Relaxed surfaces of MnGe2O6 (Pnnm)

Miller indices refer to the conventional cell with roughly a = 13.2 Å, b = 4.4 Å, c = 2.9 Å. A slab's termination, or an adsorbate's site, needn't be the most stable one. Unless it was free, the lattice is the bulk crystal's, which may come from another functional.

A (100) slab (8 Ge, 4 Mn and 24 O atoms), relaxed in r2SCAN:
36
Lattice="2.867 0 0 0 8.8153 0 0 0 27.016" pbc="T T F"
O 0 1.572 7.012
O 0 5.98 7.012
Ge 1.434 2.085 7.992
Ge 1.434 6.493 7.992
O 0 3.167 8.748
O 0 7.575 8.748
O 1.434 0.875 9.359
O 1.434 5.283 9.359
Mn 0 4.366 10.18
Mn 0 8.774 10.18
O 1.434 3.48 11.001
O 1.434 7.888 11.001
O 0 1.288 11.572
O 0 5.696 11.572
Ge 1.434 2.156 12.4
Ge 1.434 6.564 12.4
O 0 3.044 13.231
O 0 7.452 13.231
O 1.434 0.84 13.784
O 1.434 5.248 13.784
Ge 0 4.36 14.616
Ge 0 8.768 14.616
O 1.434 3.492 15.443
O 1.434 7.899 15.443
O 0 1.276 16.015
O 0 5.684 16.015
Mn 1.434 2.162 16.836
Mn 1.434 6.57 16.836
O 0 3.079 17.657
O 0 7.487 17.657
O 1.434 0.963 18.268
O 1.434 5.371 18.268
Ge 0 4.289 19.024
Ge 0 8.697 19.024
O 1.434 3.776 20.004
O 1.434 8.183 20.004

A (310) slab (32 Ge, 16 Mn and 96 O atoms), relaxed in r2SCAN:
144
Lattice="2.867 0 0 0 37.4082 0 0 0 26.0637" pbc="T T F"
O 0 6.231 7.116
O 0 12.475 7.066
O 0 18.694 7.085
O 0 24.935 7.116
O 0 31.18 7.066
O 0 37.398 7.085
Ge 1.434 12.465 8.143
Ge 1.434 31.169 8.143
O 1.434 1.975 8.213
O 1.434 4.294 8.196
Mn 1.434 6.233 8.217
O 1.434 8.166 8.197
O 1.434 10.483 8.194
O 1.434 14.415 8.242
Ge 1.434 18.698 8.16
O 1.434 20.679 8.213
O 1.434 22.998 8.196
Mn 1.434 24.937 8.217
O 1.434 26.87 8.197
O 1.434 29.187 8.194
O 1.434 33.119 8.242
Ge 1.434 37.402 8.16
O 1.434 16.756 8.259
O 1.434 35.46 8.259
Ge 0 3.139 8.512
Ge 0 9.326 8.506
Mn 0 15.581 8.473
Ge 0 21.843 8.512
Ge 0 28.03 8.506
Mn 0 34.285 8.473
O 0 0.033 9.512
O 0 6.235 9.546
O 0 12.423 9.503
O 0 18.737 9.512
O 0 24.939 9.546
O 0 31.127 9.503
O 0 3.149 10.309
O 0 9.334 10.302
O 0 15.565 10.266
O 0 21.853 10.309
O 0 28.038 10.302
O 0 34.269 10.266
Ge 0 12.456 11.345
Ge 0 31.16 11.345
Mn 0 0.006 11.352
O 1.434 1.229 11.425
Ge 0 6.237 11.374
O 1.434 13.68 11.434
O 1.434 17.479 11.403
Mn 0 18.71 11.352
O 1.434 19.933 11.425
Ge 0 24.941 11.374
O 1.434 32.384 11.434
O 1.434 36.183 11.403
O 1.434 5.022 11.497
O 1.434 7.45 11.502
O 1.434 11.242 11.468
Ge 1.434 15.586 11.529
O 1.434 23.726 11.497
O 1.434 26.154 11.502
O 1.434 29.946 11.468
Ge 1.434 34.29 11.529
Ge 1.434 3.121 11.577
Mn 1.434 9.345 11.554
Ge 1.434 21.825 11.577
Mn 1.434 28.049 11.554
O 0 3.111 12.733
O 0 9.35 12.736
O 0 15.587 12.685
O 0 21.815 12.733
O 0 28.055 12.736
O 0 34.291 12.685
O 0 0.005 13.329
O 0 12.47 13.326
O 0 18.709 13.329
O 0 31.174 13.326
O 0 6.233 13.377
O 0 24.937 13.377
Ge 1.434 6.234 14.533
Mn 1.434 12.475 14.508
Ge 1.434 18.699 14.485
Ge 1.434 24.938 14.533
Mn 1.434 31.179 14.508
Ge 1.434 37.404 14.485
O 1.434 1.887 14.638
O 1.434 8.14 14.628
O 1.434 10.578 14.594
O 1.434 14.37 14.56
O 1.434 16.798 14.565
O 1.434 20.591 14.638
O 1.434 26.844 14.628
O 1.434 29.282 14.594
O 1.434 33.074 14.56
O 1.434 35.502 14.565
Mn 0 3.11 14.71
O 1.434 4.341 14.659
Ge 0 9.364 14.717
Ge 0 15.583 14.689
Mn 0 21.814 14.71
O 1.434 23.045 14.659
Ge 0 28.068 14.717
Ge 0 34.288 14.689
O 0 6.255 15.797
O 0 12.486 15.76
O 0 18.671 15.753
O 0 24.959 15.797
O 0 31.19 15.76
O 0 37.375 15.753
O 0 15.585 16.517
O 0 34.289 16.517
O 0 3.083 16.55
O 0 9.397 16.56
O 0 21.787 16.55
O 0 28.101 16.56
Mn 0 6.239 17.589
Ge 0 12.494 17.556
Ge 0 18.681 17.551
Mn 0 24.943 17.589
Ge 0 31.198 17.556
Ge 0 37.385 17.551
O 1.434 1.141 17.849
O 1.434 5.064 17.803
O 1.434 7.406 17.821
Mn 1.434 15.587 17.845
O 1.434 19.845 17.849
O 1.434 23.768 17.803
O 1.434 26.11 17.821
Mn 1.434 34.291 17.845
Ge 1.434 3.122 17.902
Ge 1.434 9.355 17.919
O 1.434 11.337 17.868
O 1.434 13.654 17.865
O 1.434 17.526 17.867
Ge 1.434 21.826 17.902
Ge 1.434 28.059 17.919
O 1.434 30.041 17.868
O 1.434 32.358 17.865
O 1.434 36.23 17.867
O 0 15.589 18.947
O 0 34.293 18.947
O 0 3.126 18.977
O 0 9.345 18.996
O 0 21.83 18.977
O 0 28.049 18.996

A (210) slab (16 Ge, 8 Mn and 48 O atoms), relaxed in r2SCAN with the first 37 atoms held:
72
Lattice="2.867 0 0 0 15.8967 0 0 0 30.0774" pbc="T T F"
Mn 0 2.444 11.371
O 1.434 3.635 11.617
O 0 15.038 11.934
Ge 1.434 5.505 11.994
O 0 11.846 12.011
O 1.434 7.379 12.369
Ge 0 8.567 12.602
O 1.434 9.748 12.843
O 0 2.06 13.233
O 0 5.273 13.176
Mn 1.434 11.615 13.205
O 1.434 13.481 13.567
Ge 0 14.662 13.808
O 1.434 15.85 14.041
Ge 1.434 1.827 14.416
O 0 11.383 14.398
O 0 8.191 14.476
O 1.434 3.698 14.793
Mn 0 4.888 15.039
O 1.434 6.079 15.284
O 0 1.585 15.602
Ge 1.434 7.949 15.662
O 0 14.29 15.679
O 1.434 9.823 16.036
Ge 0 11.011 16.27
O 1.434 12.192 16.51
O 0 7.717 16.844
O 0 4.504 16.901
Mn 1.434 14.059 16.873
O 1.434 0.029 17.235
Ge 0 1.21 17.476
O 1.434 2.398 17.709
Ge 1.434 4.272 18.084
O 0 10.636 18.144
O 0 13.827 18.066
O 1.434 6.142 18.461
Mn 0 7.333 18.707
O 0 3.28 7.144
O 1.434 14.698 7.388
O 1.434 1.114 7.822
Mn 0 15.758 7.764
Ge 1.434 2.962 8.168
O 0 9.413 8.372
O 1.434 5.028 8.552
Ge 0 6.094 9.023
O 1.434 7.313 9.016
O 0 2.812 9.537
Mn 1.434 9.186 9.451
O 0 15.51 9.58
O 1.434 11.163 9.718
Ge 0 12.204 10.248
O 1.434 13.436 10.273
O 0 5.757 10.81
O 0 8.969 10.76
Ge 1.434 15.334 10.762
O 1.434 1.239 11.155
O 1.434 8.476 18.941
O 0 0.872 19.337
O 0 4.038 19.312
Ge 1.434 10.319 19.442
Ge 0 13.478 19.834
O 1.434 12.303 19.897
O 1.434 14.587 20.326
O 0 10.12 20.522
Mn 1.434 0.58 20.627
O 0 6.933 20.57
O 1.434 2.512 21.136
Ge 0 3.667 21.069
O 1.434 4.792 21.636
O 0 0.388 21.717
Ge 1.434 6.697 21.84
O 0 6.856 22.936
